Relaxed structures from a DFT study of the reaction Hf-O + NH3 → Hf-NH2 + H-O of one molecule with one Hf-O bond in amorphous HfSiO4

They can include metastable forms, forms that only their symmetry keeps from distorting, and reference structures, such as a clean host or a free molecule. Many lattices were held, and may come from another functional. Learned potentials proposed many of the starting structures, and made any amorphous part.

A cell of the film with the gas or its products, at a minimum along the reaction's path (3 H, 18 Hf, 1 N, 72 O and 18 Si atoms), relaxed in r2SCAN+rVV10:
112
Lattice="11.2157 -0.1662 -0.1465 -0.1664 11.2739 -0.4924 -0.1392 -0.4889 11.7162" pbc="T T T"
O 2.552 9.547 -0.315
O 11.105 6.399 -0.161
O 6.85 9.177 -0.195
Si 8.077 10.32 -0.188
Si 9.142 3.088 -0.076
O 8.465 7.056 0.061
Si 2.202 2.198 0.28
O 7.615 3.509 0.33
O 5.734 5.146 0.326
Hf 6.116 7.28 0.345
O 1.101 3.348 0.384
O 9.48 9.935 0.445
O 7.646 0.379 0.966
Hf 0.086 4.862 1.083
O 0.859 8.636 1.139
O 4.647 8.119 1.192
O 9.867 2.912 1.358
Hf 2.957 9.088 1.603
Si 8.668 7.003 1.679
Hf 5.877 0.704 1.786
O 2.499 1.721 1.827
Hf 10.796 9.74 1.895
O 3.947 10.966 1.871
O 5.714 2.599 1.956
O 1.6 5.781 1.956
O 9.646 5.742 2.06
O 7.13 6.564 2.092
Hf 6.274 4.433 2.342
O 9.322 8.232 2.529
O 1.651 10.558 2.534
O 10.979 0.517 2.651
Si 2.837 0.592 2.9
O 2.639 7.94 3.175
Hf 10.183 2.128 3.255
O 10.937 4.177 3.288
Si 1.802 6.599 3.321
O 4.783 4.77 3.494
Si 10.293 5.605 3.605
O 6.397 0.324 3.665
O 7.658 4.128 3.734
O 0.262 6.942 3.884
O 10.832 9.729 3.993
O 8.764 1.261 4.241
O 2.818 1.042 4.432
O 2.47 5.653 4.453
H 1.488 2.652 4.593
O 9.317 6.2 4.717
Hf 1.274 10.984 4.729
Si 7.283 0.942 4.846
Si 4.016 5.337 4.789
Hf 9.803 8.182 4.823
N 0.54 2.615 4.989
O 7.997 8.783 5.096
O 4.841 6.686 5.166
H 0.353 3.556 5.331
Si 7.545 3.765 5.323
O 6.728 2.363 5.426
O 2.086 9.475 5.521
H 0.635 2.038 5.847
O 9.095 3.56 5.838
O 5.454 9.186 5.88
O 3.92 4.287 6.017
Si 7.013 9.668 6.018
O 7.331 -0.058 6.126
O 6.866 4.812 6.349
Si 4.845 7.762 6.347
O 10.473 8.702 6.703
O 1.105 0.774 6.823
O 0.709 6.726 6.815
O 3.412 7.723 7.096
Hf 1.468 8.576 7.154
O 0.038 4.171 7.342
Si 9.661 3.658 7.358
Si 3.577 4.174 7.591
O 5.839 7.273 7.578
O 7.483 9.401 7.57
Si 0.776 5.528 7.867
O 3.033 2.744 7.978
O 9.354 2.233 8.063
O 2.408 5.276 8.075
O 8.966 4.887 8.178
Hf 6.84 5.54 8.179
O 1.746 10.37 8.188
O 4.78 4.925 8.424
Hf 9.453 9.137 8.464
Hf 1.916 1.183 8.58
O 10.154 -0.27 8.838
O 8.066 7.143 8.974
Hf 3.72 6.82 9.145
O 2.006 8.11 9.099
Si 10.083 1.301 9.195
O 3.871 0.642 9.339
O 0.173 5.891 9.314
Hf 6.496 8.542 9.299
O 4.535 8.938 9.309
O 0.367 2.048 9.422
O 10.454 8.004 9.777
Hf 2.935 10.109 9.81
O 7.218 4.565 9.924
O 8.039 9.846 9.894
Hf 9.488 5.865 10.08
O 5.635 6.748 10.059
O 5.694 2.441 10.261
Si 4.493 1.421 10.628
O 9.196 1.414 10.578
O 2.749 6.365 10.754
Hf 1.024 7.436 10.868
O 1.839 0.418 11.028
Si 6.405 3.691 10.987
O 9.68 3.946 11.025
O 3.41 2.393 11.36
O 4.789 0.114 11.574

A cell of the film after the reaction (3 H, 18 Hf, 1 N, 72 O and 18 Si atoms), relaxed in r2SCAN+rVV10:
112
Lattice="11.2157 -0.1662 -0.1465 -0.1664 11.2739 -0.4924 -0.1392 -0.4889 11.7162" pbc="T T T"
O 2.508 9.66 -0.354
O 6.905 9.148 -0.224
Si 8.093 10.325 -0.199
Si 9.262 3.111 -0.089
O -0.063 6.604 -0.086
Si 2.255 2.289 0.101
O 1.229 3.505 0.07
O 8.518 6.964 0.068
O 7.728 3.505 0.316
O 5.788 5.126 0.297
Hf 6.159 7.274 0.323
O 9.505 9.908 0.382
Hf 0.169 4.904 0.923
O 7.657 0.331 1.044
O 4.666 8.127 1.143
O 0.893 8.613 1.087
O 10.068 2.989 1.32
O 2.355 1.705 1.605
Hf 2.951 9.088 1.557
Si 8.737 6.859 1.686
Hf 5.868 0.705 1.802
O 3.867 11.02 1.756
O 5.739 2.605 1.93
Hf 10.779 9.682 1.853
O 1.566 5.646 2.072
O 9.741 5.599 2.109
O 7.173 6.486 2.077
Hf 6.229 4.455 2.356
O 9.363 8.129 2.479
O 1.628 10.554 2.494
O 10.963 0.463 2.642
Si 2.736 0.639 2.723
O 2.598 7.915 3.109
Hf 10.112 2.059 3.307
Si 1.779 6.576 3.369
O 4.705 4.793 3.468
O 6.099 0.279 3.741
O 10.835 3.968 3.738
Si 10.297 5.463 3.722
O 7.534 4.169 3.794
O 8.432 1.344 3.911
O 0.238 6.855 3.926
O 10.714 9.728 3.907
O 2.629 1.267 4.176
O 2.477 5.727 4.55
O 9.273 6.178 4.722
Si 7.105 0.961 4.777
Si 4.017 5.355 4.807
Hf 9.818 8.144 4.79
Hf 1.215 -0.006 4.997
O 8.007 8.754 5.069
O 4.875 6.687 5.182
N 10.912 1.363 5.269
O 6.592 2.359 5.444
Si 7.429 3.759 5.364
O 1.754 9.675 5.396
H 10.084 1.055 5.785
O 5.485 9.238 5.798
O 8.96 3.517 5.875
O 7.423 -0.04 6.025
H 0.108 2.287 5.964
O 3.938 4.277 6.024
Si 7.051 9.693 5.957
H 2.678 1.69 6.131
Si 4.86 7.833 6.299
O 6.775 4.811 6.399
O 2.097 1.066 6.603
O 0.692 6.829 6.736
O 10.424 8.749 6.682
O 3.402 7.883 6.999
Hf 1.442 8.704 7.025
Si 9.624 3.727 7.332
O -0.008 4.255 7.251
O 7.478 9.463 7.531
Si 3.603 4.295 7.603
O 5.821 7.366 7.566
Si 0.751 5.612 7.764
O 2.392 5.379 7.979
O 9.319 2.337 8.115
O 8.954 4.987 8.131
O 1.747 10.496 8.059
O 3.21 2.891 8.18
Hf 6.829 5.619 8.188
O 4.77 5.091 8.414
Hf 9.433 9.194 8.419
Hf 2.131 1.282 8.625
O 10.123 -0.212 8.727
O 8.062 7.218 8.968
O 1.997 8.239 9.033
Si 10.126 1.347 9.133
Hf 3.721 6.931 9.089
O 0.417 2.063 9.163
O 0.173 5.97 9.23
O 4.027 0.615 9.315
Hf 6.5 8.606 9.286
O 4.528 8.979 9.298
O 10.437 8.065 9.745
Hf 2.912 10.124 9.721
O 7.238 4.606 9.901
O 8.018 9.931 9.879
Hf 9.499 5.91 10.025
O 5.639 6.804 10.043
O 5.844 2.406 10.248
Si 4.642 1.392 10.613
O 9.372 1.415 10.597
O 2.746 6.467 10.692
O 1.881 0.546 10.799
Hf 1.017 7.53 10.788
O 9.717 3.975 10.933
Si 6.504 3.684 10.984
O 3.549 2.388 11.301
O 4.878 0.098 11.574

A cell of the film with the gas or its products, at a minimum along the reaction's path (3 H, 18 Hf, 1 N, 72 O and 18 Si atoms), relaxed in r2SCAN+rVV10:
112
Lattice="11.5174 -0.1137 0.3405 -0.1137 11.4599 0.1998 0.3405 0.1998 11.2879" pbc="T T T"
O 0.642 8.447 0.931
O 4.457 0.04 0.986
O 8.212 11.247 1.191
Hf 1.162 1.529 1.285
O 8.523 2.23 1.273
O 0.924 3.5 1.319
O 9.565 8.942 1.397
O 11.093 0.301 1.464
Si 8.454 3.901 1.455
Si 10.678 7.756 1.473
O 9.964 4.265 1.886
O 7.441 6.978 1.884
O 3.334 9.26 2.029
O 2.465 6.277 2.123
Hf 7.632 9.19 2.122
Hf 1.848 8.15 2.441
Si 4.38 10.411 2.387
O 5.829 9.775 2.541
Hf 9.562 0.567 2.655
Si 11.253 3.692 2.695
O 7.448 4.159 2.707
O 2.097 1.027 2.882
O 10.646 7.029 2.919
O 4.944 6.276 3.187
O 10.943 2.213 3.368
Si 3.383 5.92 3.392
Hf 6.856 6.218 3.657
O 0.961 9.392 3.7
O 8.134 10.701 3.673
O 4.053 11.132 3.82
O 11.448 4.763 3.885
O 7.725 8.169 3.991
Si 2.967 0.634 4.162
O 8.655 1.683 4.157
O 2.988 4.585 4.169
Si 10.406 5.999 4.169
O 8.844 5.543 4.312
O 2.85 7.235 4.357
O 10.788 11.311 4.602
Hf 7.862 3.566 4.753
Si 0.431 10.364 4.824
O 3.607 1.879 4.929
O 6.254 4.708 4.865
Hf 7.265 0.239 4.99
O 6.513 2.107 5.315
O 1.751 11.29 5.388
O 10.914 6.697 5.498
Hf 10.551 1.567 5.58
Si 7.526 8.341 5.595
O 0.85 2.339 5.751
O 9.745 3.477 5.786
Hf 2.492 3.622 5.83
O 6.657 7.005 5.828
O 3.917 9.114 5.789
Si 3.164 7.678 5.888
O 6.518 9.62 5.918
O 8.679 0.223 6.277
O 5.206 11.505 6.333
O 11.337 9.388 6.398
O 8.8 8.61 6.486
O 4.467 3.956 6.557
Si 5.029 9.928 6.623
Hf 4.965 2.007 6.706
O 1.765 7.717 6.702
O 7.738 4.345 6.838
Hf 5.823 5.393 6.798
O 4.049 6.642 6.793
O 1.785 4.964 7.008
O 11.053 0.299 7.125
Si 9.298 4.138 7.252
Hf 11.284 7.408 7.269
Hf 1.475 0.851 7.378
O 3.031 2.042 7.36
Hf 9.619 10.202 7.497
O 9.928 5.498 7.873
O 6.239 2.346 8.188
O 9.716 2.85 8.168
O 4.791 9.684 8.185
O 2.282 10.684 8.297
Hf 2.415 6.307 8.381
O 10.438 8.628 8.643
O 0.526 1.875 8.793
O 6.006 5.514 8.763
O 0.435 6.58 8.753
Si 3.338 9.651 9.02
O 2.882 8.131 9.105
O 8.711 10.428 9.222
Si 10.655 2.496 9.479
O 3.497 5.215 9.597
O 4.802 1.048 9.777
Si 5.938 2.192 9.758
O 8.658 7.098 9.824
Si 5.045 5.091 10.02
Hf 10.271 5.774 9.981
H 11.308 11.101 10.039
H 0.632 9.884 10.2
O 9.799 1.418 10.338
O 10.812 3.893 10.268
O 5.412 3.556 10.445
Hf 9.392 9.039 10.393
O 3.625 10.212 10.514
O 7.188 1.653 10.633
N 11.288 10.303 10.677
Si 3.953 0.246 10.883
O 2.56 1.013 11.113
O 5.494 6.095 11.213
Si 8.559 1.304 11.344
Hf 7.308 6.811 11.287
O 8.446 4.991 11.426
O 7.578 8.88 11.393
O 10.635 7.066 11.476
H 11.349 10.738 11.611

A cell of the film after the reaction (3 H, 18 Hf, 1 N, 72 O and 18 Si atoms), relaxed in r2SCAN+rVV10:
112
Lattice="11.5174 -0.1137 0.3405 -0.1137 11.4599 0.1998 0.3405 0.1998 11.2879" pbc="T T T"
O 0.7 8.476 0.944
O 4.551 0.03 1.024
O 8.223 11.255 1.231
Hf 1.214 1.49 1.289
O 0.965 3.465 1.294
O 9.605 9.012 1.317
O 8.561 2.221 1.364
Si 10.724 7.827 1.432
O 11.117 0.318 1.46
Si 8.484 3.892 1.527
O 10.008 4.267 1.89
O 7.524 6.978 1.958
O 2.545 6.315 2.145
O 3.346 9.308 2.091
Hf 7.683 9.195 2.186
Si 4.441 10.415 2.439
Hf 1.882 8.168 2.479
O 5.868 9.722 2.583
Hf 9.627 0.563 2.69
Si 11.311 3.691 2.679
O 7.505 4.136 2.798
O 10.619 7.035 2.84
O 2.156 1.02 2.905
O 5.039 6.297 3.212
O 11.002 2.226 3.386
Si 3.473 5.951 3.408
Hf 6.943 6.241 3.745
O 8.188 10.703 3.721
O 11.521 4.797 3.838
O 0.976 9.337 3.8
O 4.132 11.15 3.863
Si 10.463 6.02 4.121
O 7.801 8.187 4.054
Si 3.031 0.644 4.192
O 8.754 1.658 4.249
O 3.076 4.61 4.178
O 8.92 5.546 4.342
O 2.946 7.265 4.374
O 10.869 11.304 4.635
Hf 7.914 3.553 4.806
O 6.318 4.726 4.928
Si 0.507 10.375 4.897
O 3.685 1.891 4.952
Hf 7.4 0.222 5.113
O 6.603 2.092 5.38
O 11.009 6.762 5.416
O 1.832 11.295 5.42
Hf 10.663 1.596 5.575
Si 7.664 8.368 5.672
O 0.938 2.385 5.758
O 9.812 3.488 5.807
Hf 2.577 3.637 5.833
O 3.988 9.135 5.844
O 6.823 7.008 5.931
Si 3.238 7.696 5.911
O 6.607 9.61 6
O 8.788 0.171 6.428
O 5.298 11.505 6.39
O 8.964 8.719 6.484
O 11.447 9.438 6.538
O 4.539 3.961 6.601
Hf 5.02 2.008 6.738
O 1.833 7.724 6.707
Si 5.112 9.93 6.673
O 4.135 6.656 6.802
O 7.795 4.342 6.888
Hf 5.892 5.408 6.857
O 1.851 4.989 6.988
O 11.164 0.371 7.114
Hf 11.333 7.384 7.228
Si 9.359 4.144 7.259
O 3.087 2.043 7.39
Hf 1.516 0.884 7.52
Hf 9.832 10.229 7.693
O 10.004 5.523 7.816
O 6.288 2.336 8.234
O 9.761 2.887 8.21
O 4.891 9.696 8.246
Hf 2.478 6.309 8.38
O 2.371 10.711 8.381
O 10.278 8.328 8.645
O 0.513 6.571 8.739
O 5.998 5.481 8.831
O 0.571 1.989 8.875
O 2.972 8.124 9.104
Si 3.416 9.649 9.074
H 7.301 10.11 9.089
O 8.267 10.139 9.131
Si 10.68 2.574 9.537
H 0.19 10.119 9.5
O 3.483 5.187 9.633
O 4.885 0.977 9.797
Si 5.966 2.176 9.798
N 10.771 10.419 9.794
Hf 10.303 5.856 9.895
O 8.547 6.995 9.892
Si 5.022 5.049 10.072
O 10.785 3.992 10.298
H 10.793 11.295 10.318
O 9.802 1.493 10.383
O 5.374 3.508 10.483
Hf 9.336 8.889 10.455
O 3.73 10.16 10.58
O 7.217 1.675 10.695
Si 4.035 0.206 10.928
O 2.644 0.979 11.135
O 5.452 6.029 11.294
Si 8.582 1.332 11.418
Hf 7.267 6.726 11.408
O 10.629 7.208 11.383
O 8.385 4.95 11.521
O 7.557 8.838 11.458

A cell of the film with the gas or its products, at a minimum along the reaction's path (3 H, 18 Hf, 1 N, 72 O and 18 Si atoms), relaxed in r2SCAN+rVV10:
112
Lattice="11.2157 -0.1662 -0.1465 -0.1664 11.2739 -0.4924 -0.1392 -0.4889 11.7162" pbc="T T T"
O 2.812 9.389 -0.393
H 0.855 11.05 -0.44
O -0.077 6.552 -0.114
O 6.859 9.056 -0.096
Si 7.983 10.281 -0.131
Si 9.263 3.036 -0.002
O 8.474 6.82 0.012
O 1.295 3.424 0.334
O 5.793 5.041 0.308
Si 2.435 2.307 0.39
O 7.727 3.486 0.352
Hf 6.099 7.173 0.369
O 9.449 10.073 0.49
O 7.543 0.313 1.038
Hf 0.212 4.918 0.958
O 0.973 8.481 1.09
O 4.612 7.93 1.267
O 10.006 2.927 1.454
Si 8.731 6.765 1.616
Hf 2.98 9.043 1.553
Hf 5.773 0.65 1.813
Hf 10.77 9.445 1.786
O 3.808 10.922 1.804
O 2.692 1.925 1.972
O 5.767 2.545 1.951
O 9.784 5.584 2.136
O 1.574 5.781 2.067
O 7.199 6.389 2.085
O 1.334 10.773 2.146
Hf 6.331 4.362 2.327
O 9.379 8.058 2.311
Si 2.724 0.586 2.857
O 2.613 8.045 3.235
O 4.832 4.748 3.448
Si 1.829 6.669 3.384
Hf 9.868 2.526 3.505
O 6.147 0.213 3.717
O 7.772 3.991 3.727
O 10.448 9.973 3.671
Si 10.311 5.694 3.767
O 0.084 1.516 3.923
O 0.285 7.036 3.903
O 10.859 4.226 3.957
O 8.509 1.22 4.052
O 2.79 0.754 4.443
O 2.537 5.723 4.479
Si 4.071 5.321 4.746
O 9.299 6.448 4.727
Si 7.113 0.885 4.803
Hf 10.091 8.355 4.899
Hf 0.99 0.125 5.056
O 4.924 6.641 5.141
O 8.24 8.93 5.158
Si 7.494 3.654 5.322
O 1.064 9.463 5.301
O 6.569 2.329 5.377
O 5.582 9.118 5.733
O 9.038 3.313 5.836
O 3.998 4.253 5.954
Si 7.093 9.674 5.988
O 7.282 -0.03 6.138
O 6.883 4.775 6.29
Si 4.873 7.776 6.263
O 0.693 6.773 6.722
O 0.947 1.015 6.763
O 3.378 7.936 6.848
O 10.428 8.65 6.875
Hf 1.453 8.64 7.032
O 0.05 4.152 7.234
Si 9.705 3.571 7.323
Si 3.598 4.21 7.511
O 5.726 7.242 7.582
O 7.401 9.371 7.585
Si 0.766 5.535 7.735
O 2.428 5.346 7.9
O 3.068 2.803 7.955
O 8.958 4.817 8.082
Hf 6.807 5.495 8.124
O 1.809 10.441 8.091
O 9.457 2.209 8.164
Hf 1.948 1.233 8.405
O 4.776 4.927 8.395
Hf 9.298 9.025 8.452
O 10.043 -0.364 8.865
O 7.945 7.074 8.91
O 1.967 8.145 9.004
Hf 3.649 6.836 9.093
O 0.189 5.839 9.206
O 4.505 8.962 9.196
O 3.879 0.688 9.322
Si 10.121 1.196 9.258
Hf 6.414 8.484 9.321
O 0.452 1.803 9.525
O 10.207 7.735 9.726
Hf 2.968 10.147 9.795
H 0.191 10.313 9.801
O 7.246 4.535 9.881
Hf 9.48 5.775 9.976
O 7.944 9.785 9.956
O 5.522 6.749 10.109
O 5.858 2.341 10.234
Si 4.592 1.396 10.602
O 2.657 6.317 10.629
O 9.309 1.316 10.698
Hf 0.978 7.527 10.737
N 0.25 9.84 10.71
H 10.499 9.608 10.889
Si 6.509 3.62 10.971
O 9.776 3.855 11.007
O 2.113 0.427 11.299
O 3.639 2.441 11.417
O 4.863 0.05 11.511

A cell of the film with the gas or its products, at a minimum along the reaction's path (3 H, 18 Hf, 1 N, 72 O and 18 Si atoms), relaxed in r2SCAN+rVV10:
112
Lattice="11.2157 -0.1662 -0.1465 -0.1664 11.2739 -0.4924 -0.1392 -0.4889 11.7162" pbc="T T T"
O 2.582 9.399 -0.435
O 6.76 8.995 -0.263
Si 7.988 10.107 -0.229
O -0.006 6.441 -0.125
Si 9.231 3.038 0.004
O 8.523 6.815 -0.004
Si 2.342 2.133 0.316
O 7.678 3.416 0.317
O 5.755 4.974 0.273
Hf 6.09 7.1 0.263
O 9.373 9.541 0.254
O 1.2 3.258 0.394
H 0.599 0.325 0.482
H 10.267 0.579 0.67
Hf 0.191 4.826 1
O 0.949 8.429 1.041
O 7.681 0.139 1.064
N 11.122 0.237 1.103
O 4.581 7.89 1.089
O 9.927 2.933 1.493
Hf 2.959 8.993 1.517
Si 8.741 6.802 1.616
Hf 10.788 9.505 1.629
Hf 5.887 0.571 1.779
O 3.942 10.818 1.786
H 0.249 1.128 1.885
O 2.684 1.718 1.873
O 5.829 2.474 1.938
O 1.591 5.695 2.045
O 7.19 6.371 2.012
O 9.787 5.596 2.123
Hf 6.35 4.315 2.294
O 1.541 10.578 2.314
O 9.39 8.066 2.376
Si 2.877 0.477 2.874
O 2.691 7.934 3.163
O 4.834 4.702 3.391
Si 1.846 6.601 3.352
O 10.485 10.034 3.549
Hf 9.874 2.534 3.578
O 6.191 0.213 3.712
O 7.772 3.987 3.732
Si 10.32 5.718 3.751
O 0.147 1.561 3.895
O 10.862 4.246 3.949
O 0.324 7.017 3.876
O 8.544 1.201 4.122
O 2.887 0.793 4.434
O 2.541 5.658 4.46
Si 4.081 5.262 4.701
O 9.306 6.479 4.7
Hf 10.045 8.418 4.748
Si 7.119 0.882 4.831
Hf 1.056 0.094 4.974
O 8.209 9.003 5.012
O 4.932 6.588 5.091
O 1.063 9.431 5.242
Si 7.498 3.657 5.33
O 6.572 2.333 5.384
O 5.585 9.087 5.705
O 9.047 3.304 5.843
O 4.026 4.176 5.894
Si 7.099 9.662 5.951
O 7.231 -0.024 6.178
Si 4.878 7.734 6.201
O 6.915 4.777 6.309
O 0.974 0.961 6.707
O 0.682 6.7 6.719
O 3.383 7.867 6.814
O 10.385 8.64 6.787
Hf 1.392 8.576 6.969
O 0.055 4.081 7.24
Si 9.708 3.528 7.344
Si 3.627 4.121 7.451
O 5.74 7.209 7.527
O 7.48 9.303 7.513
Si 0.791 5.458 7.714
O 2.448 5.253 7.838
O 3.122 2.705 7.905
O 1.772 10.364 8.011
O 8.993 4.784 8.122
O 9.444 2.157 8.173
Hf 6.841 5.478 8.156
O 4.798 4.871 8.315
Hf 1.943 1.174 8.362
Hf 9.409 9.03 8.479
Hf 3.726 6.789 8.945
O 8.048 7.063 8.926
O 10.168 -0.379 8.956
O 1.985 8.071 8.954
O 0.241 5.778 9.2
Hf 6.441 8.459 9.223
O 4.494 8.869 9.212
O 3.857 0.563 9.305
Si 10.179 1.197 9.279
O 0.488 1.888 9.466
O 10.438 7.826 9.742
Hf 2.889 10.041 9.699
O 7.226 4.443 9.858
O 7.905 9.792 9.86
Hf 9.544 5.787 9.989
O 5.615 6.637 9.963
O 5.788 2.281 10.207
O 2.803 6.231 10.542
Si 4.555 1.298 10.578
O 9.364 1.314 10.725
Hf 1.112 7.308 10.713
Si 6.46 3.547 10.935
O 9.741 3.855 11.024
O 1.934 0.268 11.189
O 3.513 2.304 11.325
O 4.877 0.008 11.53

A cell of the film with the gas or its products, at a minimum along the reaction's path (3 H, 18 Hf, 1 N, 72 O and 18 Si atoms), relaxed in r2SCAN+rVV10:
112
Lattice="11.2157 -0.1662 -0.1465 -0.1664 11.2739 -0.4924 -0.1392 -0.4889 11.7162" pbc="T T T"
O 2.633 9.569 -0.405
O 0.067 6.416 -0.275
O 7.009 9.017 -0.061
Si 8.053 10.31 -0.065
Si 9.243 3.01 0.03
O 8.433 6.663 0.038
Si 2.375 2.284 0.245
O 1.284 3.444 0.219
O 5.784 5.044 0.311
O 7.726 3.497 0.432
Hf 6.106 7.191 0.366
O 9.543 10.125 0.536
Hf 0.243 4.903 0.936
O 0.89 8.479 1.026
O 7.546 0.313 1.084
O 4.606 8.053 1.151
O 10.03 2.869 1.451
Hf 2.924 9.07 1.499
Si 8.674 6.7 1.641
O 2.514 1.786 1.797
O 3.783 10.925 1.825
Hf 5.76 0.616 1.856
Hf 10.755 9.389 1.91
O 5.7 2.51 1.97
O 1.623 5.741 2.045
O 9.773 5.559 2.139
O 7.142 6.364 2.124
O 9.298 8.043 2.218
O 1.339 10.68 2.236
Hf 6.266 4.336 2.338
Si 2.665 0.571 2.829
O 2.639 8.029 3.158
Si 1.856 6.662 3.34
Hf 9.887 2.515 3.506
O 4.772 4.698 3.479
O 6.154 0.164 3.746
O 7.696 3.979 3.727
Si 10.359 5.68 3.742
O 0.3 7.059 3.801
O 10.5 9.838 3.829
O 10.933 4.213 3.894
O 8.498 1.227 3.99
O 0.038 1.441 3.951
O 2.752 0.881 4.389
O 2.537 5.773 4.493
Si 7.16 0.826 4.806
Si 4.05 5.313 4.779
O 9.411 6.388 4.793
Hf 1.029 0.14 5.119
Hf 10.313 8.233 5.138
O 4.973 6.591 5.158
Si 7.464 3.62 5.32
O 1.25 9.49 5.291
O 6.61 2.251 5.422
O 8.462 8.808 5.381
O 5.777 9.054 5.708
O 9.058 3.369 5.761
O 3.9 4.265 6.001
O 7.452 -0.11 6.096
Si 7.273 9.623 6.069
O 6.837 4.7 6.322
Si 5.016 7.754 6.254
O 0.71 6.917 6.499
O 1.052 1.032 6.823
O 3.535 7.955 6.866
Hf 1.659 8.741 7.029
O 10.673 8.747 7.086
O 0.011 4.347 7.217
Si 9.679 3.708 7.25
Si 3.491 4.296 7.557
Si 0.708 5.765 7.629
O 5.854 7.245 7.583
O 7.494 9.422 7.686
O 2.344 5.485 7.901
O 8.922 4.926 8.019
O 2.011 10.493 8.005
O 2.97 2.92 8.095
Hf 6.803 5.476 8.149
O 9.362 2.417 8.151
O 4.707 5.001 8.402
Hf 1.964 1.282 8.537
O 9.858 -0.108 8.583
Hf 9.594 9.325 8.633
O 0.028 6.305 9.006
O 7.972 6.988 9.005
O 2.096 8.194 8.985
Hf 3.732 6.882 9.126
Si 10.031 1.362 9.182
O 4 0.727 9.291
Hf 6.588 8.477 9.313
O 4.622 8.926 9.302
O 0.355 1.945 9.454
Hf 3.073 10.161 9.745
O 7.289 4.47 9.883
Hf 9.423 5.67 10.012
O 8.047 9.835 10.025
H 0.567 10.673 9.981
O 5.599 6.715 10.115
N 0.048 9.803 10.096
O 5.915 2.318 10.304
O 9.943 7.712 10.282
Si 4.629 1.397 10.622
O 9.244 1.353 10.65
O 2.675 6.427 10.657
Hf 0.977 7.606 10.667
O 2.03 0.539 10.947
H 10.823 9.804 10.861
Si 6.535 3.619 11.015
O 9.743 3.834 11.034
H 9.595 8.083 11.112
O 3.644 2.423 11.423
O 4.814 0.037 11.543

A cell of the film after the reaction (3 H, 18 Hf, 1 N, 72 O and 18 Si atoms), relaxed in r2SCAN+rVV10:
112
Lattice="11.2157 -0.1662 -0.1465 -0.1664 11.2739 -0.4924 -0.1392 -0.4889 11.7162" pbc="T T T"
O 2.914 9.239 -0.391
O -0.027 6.516 -0.235
O 8.445 6.735 -0.054
O 6.947 9.06 -0.053
Si 8.099 10.277 -0.135
O 2.319 0.856 0.01
O 3.818 2.948 0.039
Si 9.249 3.046 -0.035
O 7.721 3.52 0.32
O 5.792 5.085 0.311
O 1.293 3.399 0.417
Hf 6.079 7.225 0.412
O 9.629 10.082 0.369
Si 2.445 2.311 0.664
Hf 0.217 4.929 0.925
O 0.927 8.558 1.031
O 7.652 0.279 1.083
O 4.636 8.03 1.323
O 9.992 2.963 1.424
Si 8.703 6.761 1.546
Hf 2.95 9.123 1.565
Hf 5.848 0.593 1.827
Hf 10.758 9.438 1.862
O 3.791 11.004 1.852
O 5.884 2.481 2.015
O 1.579 5.802 2.019
O 9.78 5.627 2.103
O 7.193 6.386 2.072
O 9.29 8.111 2.119
O 2.614 2.039 2.282
Hf 6.332 4.342 2.308
O 1.349 10.749 2.307
Si 2.723 0.612 3.018
O 2.627 8.049 3.197
Si 1.848 6.677 3.339
O 4.787 4.678 3.383
Hf 9.886 2.559 3.468
O 6.166 0.115 3.738
O 7.749 4.009 3.744
Si 10.306 5.76 3.724
O 0.299 7.081 3.821
O 10.386 9.789 3.833
O 8.498 1.256 3.908
O 0.034 1.469 3.919
O 10.845 4.283 3.917
O 2.552 5.736 4.438
O 2.758 0.703 4.614
Si 7.182 0.829 4.74
Si 4.071 5.275 4.694
O 9.364 6.536 4.746
Hf 0.905 0.087 5.097
O 5.013 6.525 5.099
Hf 10.46 8.235 5.247
Si 7.497 3.605 5.325
O 1.127 9.438 5.301
O 6.631 2.236 5.396
O 5.962 8.904 5.472
O 9.063 3.305 5.812
O 3.964 4.223 5.915
O 7.546 -0.141 5.992
Si 5.054 7.741 6.133
O 8.659 8.881 6.087
Si 7.224 9.672 6.116
O 6.867 4.703 6.305
O 0.697 6.911 6.46
O 3.579 8.144 6.577
O 0.818 0.993 6.792
Hf 1.767 8.776 7.051
O 0.049 4.321 7.161
O 10.846 8.711 7.248
Si 9.74 3.645 7.28
Si 3.533 4.289 7.463
Si 0.742 5.746 7.581
O 5.754 7.265 7.556
O 7.084 9.646 7.743
O 2.397 5.49 7.781
O 2.946 2.916 7.943
O 8.945 4.858 8.037
O 2.106 10.515 7.97
Hf 6.809 5.525 8.096
O 9.584 2.321 8.182
Hf 9.175 9.099 8.243
Hf 1.946 1.274 8.359
O 4.731 4.971 8.355
O 9.835 -0.288 8.697
O 7.971 7.129 8.807
O 2.06 7.992 8.891
O 0.079 6.148 9.012
Si 10.11 1.196 9.234
Hf 3.705 6.807 9.164
O 4.46 8.961 9.29
H 0.231 9.979 9.345
Hf 6.368 8.544 9.367
O 3.693 0.872 9.555
O 0.476 1.619 9.594
O 7.248 4.535 9.833
Hf 9.453 5.747 9.953
O 10.05 7.849 9.978
O 8.018 9.747 9.958
Hf 2.842 10.239 9.952
O 5.584 6.742 10.129
N 0.724 9.726 10.198
O 5.758 2.422 10.275
O 2.657 6.216 10.624
O 9.284 1.327 10.666
Hf 1.043 7.538 10.673
Si 4.541 1.475 10.787
H 9.822 8.389 10.767
H 0.361 10.348 10.918
Si 6.493 3.675 10.959
O 9.777 3.855 10.957
O 4.935 0.084 11.569
